Relaxed structures: amorphous SiO2/HfO2 with an oxide layer of 75% Gd and 25% Y

Each slab has the added oxide between SiO2 below and HfO2 above. Learned potentials melted, quenched and relaxed it. DFT then relaxed only its middle, for up to 12 steps.

A slab (Gd6Hf24O108Si24Y2), relaxed in r2SCAN:
164
Lattice="10.5 0 0 0 10.5 0 0 0 29" pbc="T T F"
O 0.076 7.246 5.066
O 2.615 6.814 5.242
O 3.907 4.44 5.646
O 7.717 6.801 5.595
O 5.443 2.107 5.732
O 1.752 9.341 5.707
O 6.523 4.466 5.783
Si 1.427 7.761 5.817
O 3.986 0.092 5.892
O 5.176 6.732 5.884
Si 9.23 7.217 5.995
Si 3.738 6.014 6.074
O 6.92 10.473 6.078
Si 5.208 3.607 6.209
O 9.103 8.836 6.181
Si 5.449 0.635 6.412
Si 6.545 5.991 6.351
Si 2.524 10.424 6.639
Si 8.323 10.082 6.848
O 1.488 1.186 6.865
O 9.539 5.99 7.039
O 9.348 0.839 7.05
O 10.342 3.313 7.079
O 1.266 7.563 7.434
Si 0.108 1.765 7.56
O 3.376 6.123 7.659
O 5.057 3.62 7.826
Si 10.142 4.735 7.859
O 5.37 0.556 8.031
O 6.45 5.825 8.002
O 2.964 9.984 8.158
O 7.96 9.428 8.275
Si 2.001 6.512 8.43
O 1.083 5.178 8.47
Si 5.653 4.68 8.889
Si 4.172 0.146 9.037
O 9.177 4.54 9.141
O 0.323 1.562 9.153
O 10.321 8.528 9.385
Si 8.831 9.117 9.635
O 6.675 3.854 9.74
O 2.075 7.301 9.834
O 8.473 2.142 9.943
O 4.49 5.175 9.91
O 4.973 9.516 9.949
Si 8.202 3.696 10.085
O 3.547 1.136 10.193
Si 9.819 1.39 10.439
Si 1.087 8.451 10.423
O 8.024 8.002 10.523
O 9.204 10.374 10.608
O 1.767 9.877 10.773
Si 2.872 0.343 11.481
Si 4.102 5.194 11.516
Si 5.434 9.74 11.507
O 8.257 4.186 11.614
O 6.438 0.454 11.77
O 10.394 2.022 11.77
O 0.556 7.981 11.893
O 2.876 4.27 12.064
O 3.806 6.656 12.079
Si 7.637 7.827 12.082
O 5.546 4.705 12.19
O 6.18 8.486 12.302
O 3.982 9.925 12.26
Si 7.09 4.808 12.528
O 2.386 1.215 12.747
O 7.588 6.354 12.73
O 8.751 8.658 12.981
Y 1.259 3.173 13.082
Si 10.41 8.563 13.275
Gd 7.738 0.466 13.495
O 0.365 10.074 13.8
O 7.18 3.96 13.926
Gd 2.735 6.682 13.92
O 9.886 4.237 14.016
O 0.446 7.439 14.306
Hf 2.244 0.037 14.619
Si 8.601 3.592 14.724
O 3.187 8.718 14.696
O 6.091 0.858 14.805
O 8.788 1.988 14.843
O 1.349 1.893 15.044
O 1.782 4.896 14.964
O 4.58 6.616 15.262
O 8.594 9.793 15.362
Gd 10.205 5.829 15.645
Hf 10.082 0.619 16.011
O 4.609 3.274 15.986
O 8.289 4.497 16.043
Gd 5.976 5.014 15.953
Hf 4.667 8.434 16.132
O 3.756 0.081 16.185
Hf 5.208 1.435 16.374
O 1.281 10.123 16.372
Y 1.95 3.425 16.551
Hf 8.045 8.772 16.948
O 6.496 7.28 16.965
O 6.092 9.855 17.143
O 10.377 2.074 17.328
O 0.324 4.774 17.392
O 9.398 7.416 17.393
O 3.742 8.058 17.76
O 9.302 10.229 17.809
O 3 2.005 18.05
O 6.289 1.787 18.15
O 6.321 4.831 18.2
Gd 2.591 10.229 18.258
O 2.864 4.849 18.368
Hf 6.531 6.709 19.018
O 1.594 8.346 19.006
Hf 10.017 4.728 19.133
Hf 2.807 6.753 19.133
O 7.411 8.597 19.061
Hf 6.389 10.39 19.084
Hf 9.862 1.58 19.171
O 8.588 3.267 19.334
Hf 6.527 3.29 19.424
Gd 10.028 8.487 19.373
O 0.765 3.21 19.609
Hf 2.865 3.202 19.569
O 4.558 0.076 19.707
O 0.892 0.39 19.738
O 8.246 5.908 19.743
O 8.1 0.661 19.849
O 0.969 5.969 19.831
O 4.694 6.392 19.774
O 4.708 3.478 20.091
O 2.857 1.942 21.388
O 6.363 1.938 21.386
O 9.866 1.943 21.388
O 2.852 7.191 21.37
O 6.362 7.184 21.367
O 9.869 7.19 21.369
O 2.864 4.662 21.581
O 6.364 4.656 21.572
O 9.864 4.661 21.581
O 2.862 9.915 21.571
O 6.364 9.911 21.564
O 9.867 9.915 21.571
Hf 1.114 0.534 21.868
Hf 4.614 0.528 21.863
Hf 8.116 0.528 21.864
Hf 1.114 5.778 21.86
Hf 4.615 5.772 21.855
Hf 8.114 5.772 21.855
Hf 2.864 3.192 22.974
Hf 6.364 3.189 22.971
Hf 9.864 3.191 22.975
Hf 2.862 8.44 22.956
Hf 6.364 8.437 22.951
Hf 9.866 8.438 22.956
O 4.614 1.893 23.341
O 8.114 1.891 23.343
O 1.113 7.145 23.334
O 4.612 7.144 23.321
O 8.115 7.141 23.323
O 1.113 1.896 23.351
O 1.114 4.34 23.394
O 4.617 4.338 23.393
O 8.111 4.336 23.392
O 1.114 9.588 23.387
O 4.616 9.584 23.383
O 8.113 9.581 23.381

A slab (Gd6Hf24O108Si24Y2), relaxed in r2SCAN:
164
Lattice="10.5 0 0 0 10.5 0 0 0 29" pbc="T T F"
O 3.533 9.895 5.105
O 1.272 0.677 5.194
O 3.287 2.171 5.161
O 9.991 2.781 5.548
O 3.229 7.18 5.454
Si 2.821 0.724 5.708
O 2.45 4.68 5.671
O 5.011 3.895 5.848
O 9.232 0.253 5.897
Si 0.002 1.269 5.955
O 7.404 2.807 6.004
Si 3.462 3.5 6.067
Si 3.416 8.642 6.135
Si 2.376 6.126 6.365
Si 8.826 3.444 6.475
O 0.836 6.633 6.527
O 8.62 5.064 6.574
Si 6.089 3.212 6.852
O 1.993 8.897 6.931
O 7.237 9.408 7.022
O 4.726 8.61 7.068
Si 8.752 9.887 7.196
O 3.221 0.674 7.314
O 6.768 6.92 7.268
O 9.786 8.64 7.369
O 0.48 1.343 7.514
Si 0.744 7.982 7.458
O 5.498 1.942 7.674
O 3.233 3.182 7.667
Si 7.53 5.58 7.69
Si 6.188 8.374 7.686
O 6.457 4.384 7.903
O 3.021 6.167 7.88
O 9.069 2.975 8.017
Si 3.953 1.817 8.216
O 8.807 0.345 8.515
Si 9.789 1.639 8.574
O 1.087 7.607 8.993
O 8.339 5.828 9.054
Si 2.333 6.634 9.335
O 6.013 8.578 9.286
O 3.739 1.841 9.762
O 1.692 5.202 9.895
O 10.429 1.637 10.071
Gd 3.673 4.056 10.5
O 3.357 7.059 10.454
O 5.743 0.412 10.605
Si 8.693 5.777 10.63
Si 6.287 9.365 10.706
O 9.86 4.653 10.891
O 7.873 9.341 10.857
Si 4.264 0.914 11.09
O 9.329 7.192 11.056
O 3.282 10.186 11.171
Si 0.897 4.84 11.341
O 10.329 9.667 11.3
O 7.32 5.448 11.396
Si 10.252 0.797 11.489
Si 9.088 8.671 11.674
O 1.971 3.735 11.844
O 8.848 1.231 12.123
O 4.256 2.189 12.065
O 4.751 4.96 12.072
O 5.66 8.746 12.071
Gd 3.474 8.413 12.345
O 1.038 6.043 12.407
O 0.956 1.09 12.546
Si 6.301 5.164 12.642
O 6.619 3.669 13.207
O 8.804 8.57 13.267
Hf 7.994 2.277 13.547
O 9.435 3.662 13.589
Gd 3.589 3.56 13.692
O 6.227 6.4 13.666
O 3.009 10.246 13.835
Si 1.717 0.727 13.914
O 1.682 7.986 13.901
Si 1.386 6.379 13.956
O 6.845 0.665 14.326
Y 6.673 8.768 14.271
O 2.697 5.603 14.542
O 2.244 2.1 14.61
O 4.383 8.258 14.771
O 0.119 6.152 14.972
O 0.894 10.448 15.126
Gd 10.06 8.477 15.244
O 4.833 3.978 15.431
O 8.631 2.244 15.528
Hf 9.488 4.154 15.473
Gd 5.044 6.259 15.619
Hf 2.779 9.14 15.611
O 7.892 5.251 15.756
O 8.211 9.383 15.819
Hf 7.27 0.835 16.304
O 0.838 3.936 16.264
O 6.718 7.364 16.394
O 1.398 8.046 16.533
Gd 1.672 2.029 16.805
Si 5.19 3.51 16.935
Y 1.663 5.911 16.965
O 5.978 9.934 17.015
O 6.109 2.245 17.061
O 2.948 10.408 17.202
O 3.692 6.768 17.448
O 3.67 3.223 17.568
Hf 7.66 5.725 17.634
O 8.971 4.106 17.687
O 5.794 4.828 17.694
O 9.041 7.335 17.691
Hf 7.348 8.767 17.76
O 8.387 0.141 17.922
O 0.744 0.843 18.434
O 1.329 3.37 18.882
O 0.665 5.84 18.882
O 6.379 7.285 18.89
Hf 2.377 10.273 19.09
Hf 4.474 7.077 19.269
Hf 9.658 0.176 19.401
Hf 9.921 3.889 19.373
Hf 3.139 3.488 19.457
Hf 10.066 7.356 19.469
O 0.719 9.039 19.458
O 3.504 8.749 19.791
O 3.17 1.555 19.867
O 9.061 2.042 19.896
O 3.51 5.4 19.898
O 8.744 5.515 19.867
O 8.603 8.884 19.861
O 4.711 0.124 21.525
O 9.963 0.114 21.539
O 4.712 3.621 21.526
O 9.964 3.616 21.542
O 4.713 7.123 21.522
O 9.964 7.118 21.542
O 2.184 0.118 21.721
O 7.436 0.127 21.732
O 2.187 3.621 21.724
O 7.438 3.624 21.73
O 2.184 7.121 21.719
O 7.44 7.126 21.731
Hf 3.304 1.87 22.007
Hf 8.555 1.874 22.026
Hf 3.303 5.373 22.006
Hf 8.555 5.374 22.026
Hf 3.302 8.871 22.004
Hf 8.554 8.876 22.025
Hf 0.722 0.117 23.119
Hf 5.963 0.126 23.114
Hf 0.724 3.617 23.121
Hf 5.965 3.625 23.113
Hf 0.722 7.119 23.121
Hf 5.965 7.125 23.111
O 1.874 1.867 23.538
O 4.673 1.877 23.482
O 7.115 1.877 23.548
O 9.932 1.868 23.495
O 1.87 5.372 23.538
O 4.672 5.378 23.48
O 7.112 5.376 23.543
O 9.927 5.366 23.499
O 1.871 8.866 23.539
O 4.672 8.875 23.478
O 7.112 8.877 23.544
O 9.927 8.874 23.498

A slab (Gd6Hf24O108Si24Y2), relaxed in r2SCAN:
164
Lattice="10.5 0 0 0 10.5 0 0 0 29" pbc="T T F"
O 6.418 1.572 5.16
O 6.151 4.342 5.186
O 4.098 6.416 5.161
O 1.29 6.825 5.205
O 8.534 3.008 5.333
O 9.166 7.465 5.305
O 7.341 9.453 5.466
O 0.769 2.7 5.732
Si 6.956 3.012 5.729
O 6.619 6.899 5.737
O 4.811 10.078 5.725
O 10.021 4.987 5.795
Si 5.498 5.743 5.793
Si 6.309 0.128 5.919
Si 10.364 6.546 5.935
Si 2.75 7.057 5.9
Si 7.791 7.989 6.02
Si 9.867 3.431 6.14
O 2.774 8.665 6.131
O 2.642 0.963 6.19
Si 3.431 10.082 6.553
Si 2.055 2.389 6.688
O 3.116 3.634 6.708
O 5.06 5.32 7.299
O 2.64 6.227 7.294
O 6.863 2.955 7.362
O 6.517 0.387 7.504
O 10.346 6.828 7.546
O 8.091 8.083 7.627
O 9.66 3.035 7.715
Si 3.524 4.917 7.652
O 1.585 2.335 8.246
O 3.594 10.123 8.16
Si 6.589 1.735 8.389
Si 9.029 7.041 8.466
O 8.13 5.674 8.64
Si 0.189 2.738 8.965
O 5.086 1.679 9.091
O 3.301 4.767 9.251
Si 4.223 0.328 9.508
O 7.63 1.436 9.558
O 5.784 4.94 9.759
O 6.677 7.418 9.847
O 9.752 7.555 9.807
O 10.154 1.538 9.913
O 0.357 4.032 9.944
Si 7.09 5.854 9.879
O 5.232 9.618 9.956
Gd 1.381 7.538 10.074
O 4.16 7.071 10.266
Si 4.337 5.366 10.384
O 3.097 0.534 10.601
Si 5.431 8.158 10.55
Si 8.73 1.541 10.724
O 7.711 5.565 11.325
O 8.457 2.991 11.358
O 1.494 5.824 11.427
Si 0.672 4.41 11.506
O 8.748 0.422 11.882
O 4.227 4.923 11.885
O 1.829 8.413 11.967
O 5.764 8.316 12.109
Si 8.365 4.369 12.182
O 1.326 3.145 12.295
O 9.891 4.834 12.416
Gd 2.389 0.181 12.639
Hf 2.127 6.866 13.261
O 7.379 4.163 13.424
Si 9.262 0.258 13.454
O 4.002 7.263 13.534
Si 5.023 8.553 13.543
O 0.371 0.171 13.57
O 3.244 2.132 13.639
O 4.256 9.963 13.668
Si 2.079 3.257 13.785
Gd 5.313 5.2 13.806
O 2.329 4.892 13.884
O 8.966 1.633 14.279
O 8.529 9.575 14.277
O 6.052 8.269 14.723
Hf 7.598 2.886 15.043
O 1.557 7.433 15.01
O 5.556 3.302 15.072
O 1.382 2.918 15.211
Y 4.293 1.163 15.439
O 6.575 0.975 15.454
O 9.155 3.997 15.493
O 4.284 5.393 15.63
O 2.34 0.021 15.693
Hf 7.217 9.491 15.803
Gd 0.308 1.124 16.07
Gd 2.082 5.315 16.239
O 7.047 5.51 16.278
Hf 2.096 8.732 16.663
Hf 5.271 4.323 16.937
O 8.352 0.189 17.112
O 5.46 10.098 17.111
O 7.29 3.095 17.195
Hf 9.048 4.335 17.378
O 2.943 7.008 17.351
O 7.329 8.106 17.364
O 4.782 2.267 17.528
O 0.245 5.485 17.54
O 0.465 9.386 17.539
Si 7.055 6.503 17.595
Hf 6.631 1.224 17.686
O 10.07 2.575 17.656
O 3.389 4.364 17.781
O 5.59 6.026 18.186
O 3.1 9.482 18.251
O 8.333 5.978 18.45
O 1.858 1.397 18.887
Gd 8.656 9.507 19.081
Hf 4.867 9.647 19.113
Hf 3.587 6.128 19.227
O 6.745 0.086 19.289
Hf 3.381 2.729 19.3
Hf 0.305 2.506 19.501
Hf 0.094 6.069 19.457
O 1.742 3.924 19.631
O 1.798 7.051 19.556
Y 1.427 9.588 19.667
O 10.036 0.594 19.925
O 4.299 0.857 19.92
O 9.717 4.233 19.856
O 4.571 7.804 19.892
O 9.909 7.898 19.921
O 4.452 4.323 19.977
O 3.092 2.516 21.556
O 8.342 2.516 21.559
O 3.092 6.018 21.556
O 8.342 6.017 21.558
O 3.092 9.516 21.555
O 8.342 9.514 21.558
O 0.369 2.513 21.758
O 5.621 2.515 21.754
O 0.37 6.013 21.756
O 5.621 6.014 21.753
O 0.37 9.514 21.755
O 5.62 9.516 21.752
Hf 4.509 0.766 22.04
Hf 9.759 0.761 22.043
Hf 4.509 4.266 22.039
Hf 9.758 4.263 22.044
Hf 4.508 7.765 22.038
Hf 9.757 7.763 22.043
Hf 1.845 2.513 23.143
Hf 7.094 2.514 23.143
Hf 1.845 6.012 23.143
Hf 7.095 6.014 23.143
Hf 1.846 9.512 23.142
Hf 7.093 9.514 23.142
O 3.142 0.765 23.512
O 8.391 0.764 23.516
O 3.14 4.265 23.511
O 8.39 4.266 23.517
O 3.142 7.765 23.514
O 8.391 7.765 23.518
O 0.7 0.762 23.568
O 5.949 0.766 23.565
O 0.7 4.263 23.571
O 5.949 4.266 23.567
O 0.701 7.763 23.568
O 5.95 7.766 23.565

A slab (Gd6Hf24O108Si24Y2), relaxed in r2SCAN:
164
Lattice="10.5 0 0 0 10.5 0 0 0 29" pbc="T T F"
O 2.559 4.74 5.09
O 4.433 6.752 5.103
O 5.259 4.156 5.159
O 10.474 4.151 5.427
Si 4.066 5.213 5.537
O 2.59 8.597 5.536
O 5.955 1.586 5.644
O 5.133 9.379 5.599
O 7.864 3.404 5.837
O 10.284 9.016 5.814
Si 4.122 8.143 5.942
Si 6.244 3.152 6.024
Si 1.242 4.993 6.041
O 0.971 6.608 6.073
O 7.634 10.082 6.101
Si 1.165 8.214 6.244
Si 6.064 0.06 6.258
Si 9.262 3.897 6.502
Si 8.955 9.348 6.74
O 3.843 5.244 7.136
O 9.126 5.378 7.143
O 8.441 7.936 7.314
O 4.256 7.725 7.541
O 5.896 3.523 7.57
O 1.379 4.453 7.593
O 9.848 2.943 7.716
O 5.434 0.229 7.758
O 1.408 8.662 7.777
O 6.817 6.023 7.917
Si 8.358 6.497 7.994
O 9.446 10.3 7.954
Si 3.867 6.323 8.33
Si 6.134 4.733 8.631
Si 0.545 3.571 8.69
O 2.635 6.763 9.232
Si 5.813 0.111 9.319
O 4.857 5.482 9.328
Si 1.66 8.065 9.255
Si 8.718 0.113 9.365
O 7.262 9.901 9.384
O 1.381 2.489 9.584
O 8.656 6.473 9.566
O 8.474 1.693 9.709
O 7.039 3.997 9.768
O 0.064 4.678 9.802
O 5.882 1.598 9.97
O 0.399 7.418 9.975
O 2.199 9.32 10.099
O 4.791 9.712 10.179
Si 7.188 2.494 10.349
Si 10.017 6.116 10.354
O 9.605 9.924 10.498
Si 3.395 9.95 10.971
O 3.225 1.087 11.093
Si 1.843 2.018 11.096
O 0.81 0.957 11.712
O 9.855 6.078 11.944
Si 10.136 10.396 11.939
O 7.306 2.53 11.954
O 2.192 3.149 12.184
O 3.444 9.22 12.4
O 9.778 3.241 12.549
O 8.975 0.698 12.758
O 0.07 9.131 12.789
Si 8.586 2.32 12.96
O 5.189 4.195 13.024
O 7.361 9.177 12.997
Y 0.686 4.667 13.132
O 2.4 6.245 13.168
O 6.709 6.51 13.197
Gd 4.12 2.401 13.443
Gd 8.763 7.528 13.429
Gd 5.375 8.509 13.483
Si 5.827 5.36 13.886
Gd 1.843 8.367 13.872
O 5.5 0.349 14.01
Hf 7.542 0.102 14.465
O 8.113 2.127 14.483
O 4.605 6.371 14.538
O 0.156 7.144 14.469
Si 3.083 5.75 14.552
O 3.024 4.18 14.836
O 0.009 4.5 15.209
O 6.414 4.671 15.244
O 3.487 9.012 15.405
O 8.771 9.234 15.368
O 3.867 1.738 15.493
O 6.219 8.858 15.515
O 8.423 6.349 15.562
O 2.266 6.64 15.688
Hf 4.845 0.07 16.085
Hf 0.09 6.236 16.217
O 6.806 0.771 16.311
Si 7.401 5.303 16.369
Hf 7.717 8.251 16.739
Y 10.216 3.128 16.882
Gd 3.65 3.415 17.044
O 8.132 4.064 17.123
Hf 3.591 7.654 17.054
O 6.668 6.444 17.303
O 1.633 2.321 17.384
O 3.862 5.75 17.58
O 9.46 7.28 17.592
O 0.728 5.019 17.727
O 4.95 1.208 17.849
Hf 6.883 2.121 17.819
O 4.811 9.115 17.78
O 8.901 1.578 17.891
O 5.702 3.689 18.122
O 2.011 7.665 18.204
O 7.967 9.194 18.538
O 2.031 10.463 18.604
O 2.725 3.761 19.216
Hf 1.93 1.825 19.279
Hf 2.005 5.593 19.297
Gd 5.519 5.573 19.267
Hf 8.99 0.333 19.449
Hf 9.072 7.585 19.505
Hf 4.952 10.417 19.505
O 7.024 1.102 19.702
Hf 1.845 8.967 19.785
O 10.244 9.255 19.771
O 0.084 1.539 20.01
O 0.319 6.673 20.03
O 7.308 6.775 20.003
O 3.74 1.379 20.087
O 3.618 6.483 20.051
O 3.732 9.112 20.23
O 1.913 0.05 21.634
O 5.412 0.051 21.634
O 8.915 0.05 21.634
O 1.912 5.301 21.632
O 5.413 5.301 21.633
O 8.914 5.301 21.631
O 1.913 2.576 21.826
O 5.413 2.576 21.828
O 8.911 2.576 21.826
O 1.912 7.828 21.824
O 5.413 7.827 21.827
O 8.912 7.827 21.826
Hf 0.161 1.461 22.116
Hf 3.662 1.461 22.117
Hf 7.162 1.462 22.117
Hf 0.162 6.712 22.114
Hf 3.662 6.712 22.115
Hf 7.162 6.712 22.115
Hf 1.913 4.047 23.215
Hf 5.413 4.048 23.216
Hf 8.913 4.048 23.215
Hf 1.913 9.297 23.216
Hf 5.414 9.298 23.217
Hf 8.914 9.297 23.217
O 0.164 0.092 23.591
O 3.663 0.091 23.592
O 7.162 0.09 23.591
O 0.162 2.9 23.639
O 3.663 2.9 23.642
O 7.162 2.899 23.644
O 0.162 5.342 23.589
O 3.662 5.342 23.589
O 7.165 5.341 23.588
O 0.163 8.149 23.64
O 3.662 8.15 23.641
O 7.163 8.149 23.643

A slab (Gd6Hf24O108Si24Y2), relaxed in r2SCAN:
164
Lattice="10.5 0 0 0 10.5 0 0 0 29" pbc="T T F"
O 8.712 0.802 5.124
O 0.924 1.578 5.239
O 3.571 0.845 5.291
O 3.072 6.178 5.28
O 9.361 3.34 5.366
O 2.744 3.464 5.38
O 6.132 10.405 5.522
O 8.337 8.736 5.566
Si 9.87 1.815 5.704
O 0.664 5.128 5.688
Si 2.43 1.911 5.808
O 8.807 6.131 5.776
O 4.128 8.732 5.75
Si 2.249 4.91 5.928
Si 7.721 10.218 5.868
Si 4.583 10.281 6.049
Si 9.651 4.77 6.11
Si 3.612 7.319 6.336
Si 8.448 7.494 6.606
O 4.711 6.505 7.215
O 9.931 1.533 7.308
O 7.008 7.413 7.3
O 2.352 7.602 7.346
O 2.51 1.845 7.435
O 7.852 10.403 7.48
O 2.392 4.998 7.553
O 4.439 0.126 7.652
O 9.295 4.494 7.683
O 9.434 7.773 7.884
O 7.606 2.42 7.976
O 6.715 4.896 8.064
Si 6.062 6.389 8.075
Si 8.604 1.15 8.161
Si 7.96 3.932 8.435
Si 2.115 6.365 8.385
Si 3.667 1.329 8.454
O 4.771 2.489 8.83
O 0.673 6.348 9.113
Si 9.791 7.203 9.331
O 5.68 6.989 9.544
O 9.108 0.838 9.671
O 3.084 6.33 9.723
O 2.828 0.903 9.794
O 8.532 6.382 9.928
O 8.313 3.917 10.05
Si 4.555 3.194 10.263
O 5.134 4.67 10.315
O 10.131 8.403 10.323
Si 4.58 6.181 10.39
O 2.926 3.359 10.605
Si 2.196 1.916 10.935
O 0.606 2.104 10.89
Si 9.792 1.136 11.139
Si 8.614 5.18 11.077
O 5.177 2.067 11.227
O 10.042 5.53 11.798
O 0.143 10.349 11.825
O 4.277 6.565 11.898
Si 10.204 8.768 11.898
Gd 1.763 5.77 12.118
O 8.664 1.502 12.188
O 2.873 1.405 12.372
O 7.626 5.23 12.371
O 0.916 7.979 12.637
Si 4.441 2.054 12.695
O 8.808 8.572 12.711
O 4.51 3.569 13.152
O 1.449 4.03 13.238
O 4.119 8.73 13.341
Si 4.287 7.14 13.466
Y 7.812 0.094 13.634
O 5.244 0.985 13.565
Gd 2.324 9.82 13.697
Y 9.021 6.485 13.801
O 2.882 6.507 13.985
Gd 6.428 4.178 14.178
O 5.594 6.575 14.262
Si 1.065 4.078 14.786
O 9.525 -0.001 14.972
O 7.221 2.014 15.036
O 0.289 5.583 15.064
O 0.168 2.897 15.341
O 6.47 9.924 15.287
O 3.33 0.469 15.383
O 8.071 5.154 15.356
Hf 5.35 1.06 15.614
O 1.46 8.899 15.579
O 2.453 4.286 15.677
O 8.707 7.692 15.713
O 5.039 3.309 15.784
Gd 2.181 6.693 16.148
Gd 6.149 7.904 16.051
Gd 9.038 1.874 16.266
O 3.956 8.214 16.358
Hf 10.017 9.189 16.398
Si 3.817 4.051 16.567
Hf 9.329 5.665 16.91
Hf 2.928 9.811 16.994
O 4.028 5.581 17.15
O 4.915 0.131 17.399
O 0.054 7.399 17.434
O 0.934 10.436 17.565
O 8.899 10.386 17.604
O 9.129 3.598 17.742
O 3.572 3.043 17.778
O 0.655 5.118 17.906
O 5.958 7.296 18.162
O 2.422 7.851 18.377
O 8.338 6.165 18.516
O 2.993 0.006 18.98
Hf 4.135 6.915 18.988
O 6.831 0.972 19.206
Hf 10.387 3.666 19.231
Hf 0.868 6.849 19.22
Hf 4.998 0.196 19.405
Hf 8.416 0.027 19.54
Hf 1.14 0.299 19.49
O 1.624 2.564 19.492
Hf 3.304 3.58 19.626
O 2.591 5.548 19.591
Hf 7.087 6.952 19.765
O 7.64 8.789 19.836
O 9.94 1.574 19.902
O 4.842 8.724 20.033
O 0.169 9.034 19.98
O 4.563 2.023 20.126
O 5.275 5.605 20.064
O 10.274 5.397 20.181
O 3.515 0.148 21.704
O 8.768 0.142 21.703
O 3.516 3.635 21.695
O 8.77 3.654 21.695
O 3.521 7.125 21.701
O 8.773 7.153 21.693
O 0.794 0.144 21.909
O 6.04 0.145 21.898
O 0.793 3.647 21.897
O 6.045 3.644 21.883
O 0.8 7.147 21.893
O 6.046 7.141 21.884
Hf 4.924 1.896 22.185
Hf 10.181 1.897 22.187
Hf 4.925 5.391 22.179
Hf 10.18 5.399 22.18
Hf 4.932 8.89 22.182
Hf 10.181 8.894 22.192
Hf 2.265 0.142 23.293
Hf 7.512 0.146 23.283
Hf 2.264 3.643 23.284
Hf 7.509 3.649 23.275
Hf 2.264 7.138 23.286
Hf 7.514 7.144 23.275
O 8.8 1.903 23.649
O 8.801 5.403 23.646
O 3.556 8.886 23.649
O 1.114 1.897 23.717
O 3.555 1.895 23.661
O 6.362 1.902 23.708
O 1.111 5.397 23.713
O 3.554 5.382 23.655
O 6.359 5.395 23.704
O 1.116 8.889 23.723
O 6.365 8.892 23.707
O 8.804 8.895 23.659

A slab (Gd6Hf24O108Si24Y2), relaxed in r2SCAN:
164
Lattice="10.5 0 0 0 10.5 0 0 0 29" pbc="T T F"
O 4.519 5.859 5.06
O 6.736 7.377 5.199
O 4.384 8.617 5.162
O 4.951 3.143 5.395
O 8.844 5.83 5.537
O 5.227 0.574 5.597
Si 5.155 7.275 5.583
O 8.979 3.137 5.736
O 2.621 10.382 5.849
O 0.638 4.596 5.994
Si 4.517 4.554 6.051
Si 8.043 7.101 6.134
Si 4.161 9.939 6.068
O 8.569 0.456 6.242
O 9.036 8.365 6.196
O 1.422 2.11 6.304
Si 9.541 4.578 6.253
Si 5.426 1.963 6.412
O 3.075 4.313 6.744
Si 8.461 1.982 6.758
Si 1.598 0.597 6.884
Si 1.624 3.633 6.858
O 6.899 2.22 6.977
Si 9.264 9.726 7.032
O 0.322 10.137 7.077
O 5.689 4.797 7.158
O 5.017 7.252 7.209
O 7.51 6.721 7.631
O 4.37 9.854 7.708
O 4.508 1.939 7.765
O 9.303 4.631 7.886
Si 6.006 6.187 7.93
O 9.339 2.092 8.139
O 2.257 0.732 8.363
O 1.1 3.578 8.411
Si 3.866 0.668 8.549
O 8.564 9.489 8.5
Si 10.008 3.449 8.771
O 5.87 5.99 9.483
O 3.932 1.046 10.108
Si 8.239 9.664 10.105
O 9.998 3.226 10.329
O 7.179 0.341 10.353
Y 1.976 2.09 10.521
O 7.722 8.201 10.631
Si 5.573 5.339 10.919
O 9.598 10.014 10.936
O 5.857 3.784 11.099
O 4.009 5.682 11.152
O 1.826 4.159 11.391
Gd 6.478 1.793 11.711
O 8.947 6.064 11.828
O 1.038 0.925 11.911
Si 7.821 7.203 11.904
Si 2.687 5.378 11.977
O 6.44 6.215 12.002
O 1.831 6.756 12.114
Gd 10.041 4.291 12.222
Si 10.407 10.344 12.31
O 3.107 9.119 12.638
O 0.515 8.91 12.834
O 5.01 0.72 12.949
O 8.109 3.132 13.034
Si 1.886 8.113 13.038
O 7.848 7.963 13.312
O 3.099 4.934 13.504
O 9.468 0.302 13.568
Si 4.149 9.973 13.572
O 0.488 3.306 13.93
Gd 7.202 4.9 14.019
O 5.233 8.82 14.048
O 5.192 3.728 14.438
Si 4.257 5.001 14.633
O 5.305 6.274 14.648
O 2.041 7.592 14.563
O 9.067 5.572 14.771
O 3.559 0.103 14.922
Y 8.97 2.129 14.881
Gd 8.295 9.277 14.916
O 7.238 0.728 15.146
Gd 5.113 1.553 15.345
Si 5.233 7.816 15.29
Hf 1.534 3.656 15.514
O 0.97 5.697 15.675
O 3.297 5.336 15.911
Si 2.367 6.764 15.936
O 7.426 3.535 15.976
Si 9.899 6.174 15.975
O 9.967 7.815 16.067
O 6.597 8.112 16.124
O 3.195 2.716 16.169
O 3.829 7.82 16.157
O 0.227 2.488 16.331
O 9.554 5.444 17.408
O 1.939 7.091 17.533
O 8.749 9.917 17.583
O 5.276 1.924 17.707
Hf 6.885 3.206 17.84
O 5.239 4.473 17.796
O 5.107 9.77 17.832
O 1.772 4.244 17.869
O 1.683 9.682 17.888
O 8.527 2.031 17.954
Hf 10.314 8.66 18.016
Hf 3.593 3.372 18.064
Gd 10.239 3.389 18.243
O 5.169 7.252 18.215
O 8.566 7.582 18.181
Hf 6.799 8.501 18.2
Hf 3.468 8.567 18.223
O 7.331 4.736 19.142
Hf 8.634 0.618 19.338
Hf 5.195 0.645 19.355
Hf 5.4 5.742 19.406
Hf 1.747 5.839 19.363
Hf 8.851 6.065 19.393
Hf 1.638 0.439 19.514
O 3.29 1.991 19.558
O 3.539 4.821 19.602
O 6.937 9.99 19.574
O 10.331 9.963 19.621
O 0.133 7.362 19.65
O 3.456 10 19.727
O 0.094 1.901 19.82
O 6.807 2.026 19.842
O 10.49 4.889 19.838
O 3.192 7.362 19.837
O 6.942 7.181 19.912
O 1.703 0.866 21.497
O 5.196 0.864 21.498
O 8.69 0.863 21.499
O 1.7 6.122 21.472
O 5.193 6.117 21.477
O 8.692 6.119 21.473
O 1.7 3.392 21.682
O 5.195 3.39 21.693
O 8.696 3.389 21.688
O 1.702 8.649 21.671
O 5.205 8.647 21.674
O 8.7 8.647 21.671
Hf 3.447 2.274 21.985
Hf 6.945 2.276 21.986
Hf 10.448 2.278 21.98
Hf 3.452 7.53 21.952
Hf 6.95 7.529 21.955
Hf 10.451 7.532 21.951
Hf 1.699 4.87 23.061
Hf 5.196 4.87 23.068
Hf 8.697 4.87 23.063
Hf 1.703 10.108 23.075
Hf 5.202 10.108 23.078
Hf 8.7 10.108 23.076
O 10.449 0.903 23.45
O 3.445 6.162 23.43
O 6.945 6.162 23.431
O 10.447 6.162 23.422
O 3.449 0.902 23.459
O 6.945 0.904 23.46
O 3.444 3.72 23.505
O 6.948 3.723 23.503
O 10.45 3.723 23.497
O 3.453 8.958 23.489
O 6.954 8.959 23.494
O 10.452 8.96 23.489
